Relaxed crystal structures

CaHgSb2 (P4/nmm), relaxed in r2SCAN:
{"group": "P4/nmm", "origin": 2, "cell": {"a": 4.461, "c": 10.962}, "sites": [["Ca", "2c", 0.25, 0.25, 0.2705], ["Hg", "2a", 0.75, 0.25, 0], ["Sb", "2c", 0.25, 0.25, 0.8161], ["Sb", "2b", 0.75, 0.25, 0.5]]}

CaPtSb2 (P4/nmm), relaxed in r2SCAN:
{"group": "P4/nmm", "origin": 2, "cell": {"a": 4.493, "c": 9.771}, "sites": [["Ca", "2c", 0.25, 0.25, 0.2494], ["Pt", "2a", 0.75, 0.25, 0], ["Sb", "2c", 0.25, 0.25, 0.8505], ["Sb", "2b", 0.75, 0.25, 0.5]]}

Li2PtSb (P4/nmm), relaxed in r2SCAN:
{"group": "P4/nmm", "origin": 2, "cell": {"a": 4.696, "c": 5.939}, "sites": [["Li", "2c", 0.25, 0.25, 0.23], ["Pt", "2a", 0.75, 0.25, 0], ["Sb", "2c", 0.25, 0.25, 0.758], ["Li", "2b", 0.75, 0.25, 0.5]]}

Li2IrSb (P4/nmm), relaxed in r2SCAN:
{"group": "P4/nmm", "origin": 2, "cell": {"a": 4.358, "c": 6.586}, "sites": [["Li", "2c", 0.25, 0.25, 0.224], ["Ir", "2a", 0.75, 0.25, 0], ["Sb", "2c", 0.25, 0.25, 0.7584], ["Li", "2b", 0.75, 0.25, 0.5]]}

LaIrSbO (P4/nmm), relaxed in r2SCAN:
{"group": "P4/nmm", "origin": 2, "cell": {"a": 4.217, "c": 9.04}, "sites": [["La", "2c", 0.25, 0.25, 0.372], ["Ir", "2a", 0.75, 0.25, 0], ["Sb", "2c", 0.25, 0.25, 0.831], ["O", "2b", 0.75, 0.25, 0.5]]}

YIrSbO (P4/nmm), relaxed in r2SCAN:
{"group": "P4/nmm", "origin": 2, "cell": {"a": 4.107, "c": 8.705}, "sites": [["Y", "2c", 0.25, 0.25, 0.3844], ["Ir", "2a", 0.75, 0.25, 0], ["Sb", "2c", 0.25, 0.25, 0.8181], ["O", "2b", 0.75, 0.25, 0.5]]}

HfCuSiSb (P4/nmm), relaxed in r2SCAN:
{"group": "P4/nmm", "origin": 2, "cell": {"a": 3.76, "c": 10.214}, "sites": [["Hf", "2c", 0.25, 0.25, 0.2974], ["Cu", "2a", 0.75, 0.25, 0], ["Sb", "2c", 0.25, 0.25, 0.8168], ["Si", "2b", 0.75, 0.25, 0.5]]}

Li2HgSb (P4/nmm), relaxed in r2SCAN:
{"group": "P4/nmm", "origin": 2, "cell": {"a": 4.463, "c": 8.284}, "sites": [["Li", "2c", 0.25, 0.25, 0.2534], ["Hg", "2a", 0.75, 0.25, 0], ["Sb", "2c", 0.25, 0.25, 0.6997], ["Li", "2b", 0.75, 0.25, 0.5]]}

Li2HgSn (P4/nmm), relaxed in r2SCAN:
{"group": "P4/nmm", "origin": 2, "cell": {"a": 5.077, "c": 6.092}, "sites": [["Li", "2c", 0.25, 0.25, 0.2273], ["Hg", "2a", 0.75, 0.25, 0], ["Sn", "2c", 0.25, 0.25, 0.7229], ["Li", "2b", 0.75, 0.25, 0.5]]}

LaOsSbO (P4/nmm), relaxed in r2SCAN:
{"group": "P4/nmm", "origin": 2, "cell": {"a": 4.244, "c": 8.946}, "sites": [["La", "2c", 0.25, 0.25, 0.3721], ["Os", "2a", 0.75, 0.25, 0], ["Sb", "2c", 0.25, 0.25, 0.8325], ["O", "2b", 0.75, 0.25, 0.5]]}
